Relaxed structures: F-43m AlAs(110) on R-3m KDyS2(10-14)

3 cells of AlAs(110) on 2 of KDyS2(10-14), with [1-10] along [1-210]; the film is strained by +1.5% and +0.3% in the plane and −0.5% along its normal. The learned potential PET-MAD placed the film on the substrate, for up to three pairs of terminations. DFT then relaxed up to 6 Å on each side of the interface, with the rest of the substrate held and the rest of the film rigid, and the same atoms of each slab alone.

The interface (27 Al, 27 As, 14 Dy, 14 K and 28 S atoms), relaxed in r2SCAN+rVV10:
110
Lattice="4.0184 0 0 0 17.2559 0 0 0 50.4" pbc="T T F"
K 0.005 5.969 6.817
S 2.012 8.453 6.812
K 0.005 14.597 6.817
S 2.012 17.081 6.812
Dy 0 1.564 7.196
S 2.011 3.482 7.164
Dy 0 10.192 7.196
S 2.011 12.11 7.164
S 0.001 1.685 9.841
S 0.001 10.313 9.841
Dy 2.009 3.602 9.912
K 2.011 7.853 9.914
Dy 2.009 12.23 9.912
K 2.011 16.48 9.914
S 0 5.452 10.091
S 0 14.08 10.091
S 2.009 3.582 12.69
S 2.009 12.21 12.69
K 0 1.142 12.87
Dy 0 5.456 12.87
K 0 9.77 12.87
Dy 0 14.084 12.87
S 2.009 7.329 13.051
S 2.009 15.957 13.051
S 0 5.454 15.623
S 0 14.082 15.623
K 2.009 3.013 15.804
Dy 2.009 7.327 15.804
K 2.009 11.641 15.804
Dy 2.009 15.955 15.804
S 0 0.573 15.985
S 0 9.201 15.985
S 2.009 7.325 18.557
S 2.009 15.953 18.557
Dy 0 0.571 18.738
K 0 4.885 18.738
Dy 0 9.199 18.738
K 0 13.513 18.738
S 2.009 2.444 18.919
S 2.009 11.072 18.919
S 0 9.181 21.436
S 0 0.57 21.518
Dy 2.009 11.01 21.628
Dy 2.009 2.474 21.71
K 2.008 15.318 21.659
K 2.009 6.86 21.785
S 0 4.349 21.928
S 0 12.946 21.952
S 2.01 10.719 24.24
S 2.009 2.483 24.498
K 4.012 17.142 24.523
Dy 0 4.332 24.677
Dy 0.001 12.465 24.659
S 2.01 6.327 24.945
K 0.001 8.706 25.306
S 2.01 14.146 25.525
Al 2.01 6.299 27.333
As 0 11.4 27.378
As 0.001 4.976 27.521
Al 2.01 12.831 27.471
As 0.001 16.93 27.523
Al 2.01 0.86 28.079
As 2.01 8.255 29.101
Al 0.001 9.777 29.227
As 2.01 14.143 29.529
Al 0.001 15.527 29.524
As 2.01 2.6 29.689
Al 0.001 3.963 29.665
Al 2.01 6.978 31.33
As 0.001 11.112 31.371
Al 2.01 12.582 31.44
As 0.001 5.54 31.502
As 0.001 16.942 31.515
Al 2.01 1.063 31.569
As 2.01 2.569 33.449
Al 0 4 33.449
As 2.01 8.321 33.449
Al 0 9.752 33.449
As 2.01 14.073 33.449
Al 0 15.504 33.449
Al 2.009 1.125 35.442
As 0.001 5.445 35.442
Al 2.009 6.877 35.442
As 0.001 11.197 35.442
Al 2.009 12.628 35.442
As 0.001 16.949 35.442
As 2.01 2.569 37.435
Al 0 4 37.435
As 2.01 8.321 37.435
Al 0 9.752 37.435
As 2.01 14.073 37.435
Al 0 15.504 37.435
Al 2.012 1.108 39.405
As 0.003 5.418 39.442
Al 2.012 6.86 39.405
As 0.003 11.17 39.442
Al 2.012 12.612 39.405
As 0.003 16.922 39.442
As 2.016 2.576 41.397
As 2.016 8.328 41.397
As 2.016 14.08 41.397
Al 0.007 4.009 41.503
Al 0.007 9.761 41.503
Al 0.007 15.512 41.503
Al 2.011 0.689 42.919
Al 2.011 6.441 42.919
Al 2.011 12.193 42.919
As 0.004 5.283 43.6
As 0.004 11.035 43.6
As 0.004 16.787 43.6

The strained slab of F-43m AlAs(110) alone (27 Al and 27 As atoms), relaxed in r2SCAN+rVV10:
54
Lattice="4.0184 0 0 0 17.2559 0 0 0 30.24" pbc="T T F"
As 4.016 5.291 6.947
As 4.016 11.044 6.95
As 4.015 16.796 6.947
Al 2.006 0.707 7.625
Al 2.006 6.457 7.626
Al 2.007 12.21 7.629
Al 4.017 4.022 9.055
Al 4.017 9.773 9.057
Al 4.016 15.527 9.055
As 2.007 2.586 9.153
As 2.007 8.337 9.154
As 2.007 14.091 9.156
As 4.018 5.423 11.116
As 0 11.175 11.117
As 4.018 16.927 11.116
Al 2.009 1.118 11.152
Al 2.009 6.869 11.153
Al 2.009 12.621 11.153
As 2.011 2.571 13.128
Al 0 4.002 13.127
As 2.011 8.323 13.128
Al 0 9.754 13.127
As 2.011 14.075 13.128
Al 0 15.506 13.127
Al 2.009 1.126 15.12
As 0.001 5.447 15.12
Al 2.009 6.878 15.12
As 0.001 11.199 15.12
Al 2.009 12.63 15.12
As 0.001 16.951 15.12
As 2.011 2.571 17.113
Al 0 4.002 17.113
As 2.011 8.323 17.113
Al 0 9.754 17.113
As 2.011 14.075 17.113
Al 0 15.506 17.113
Al 2.012 1.11 19.083
As 0.003 5.42 19.12
Al 2.012 6.862 19.083
As 0.003 11.172 19.12
Al 2.012 12.614 19.083
As 0.003 16.924 19.12
As 2.016 2.578 21.075
As 2.016 8.33 21.075
As 2.016 14.082 21.075
Al 0.007 4.011 21.181
Al 0.007 9.762 21.181
Al 0.007 15.514 21.181
Al 2.011 0.691 22.597
Al 2.011 6.443 22.597
Al 2.011 12.195 22.597
As 0.004 5.285 23.278
As 0.004 11.037 23.278
As 0.004 16.789 23.278
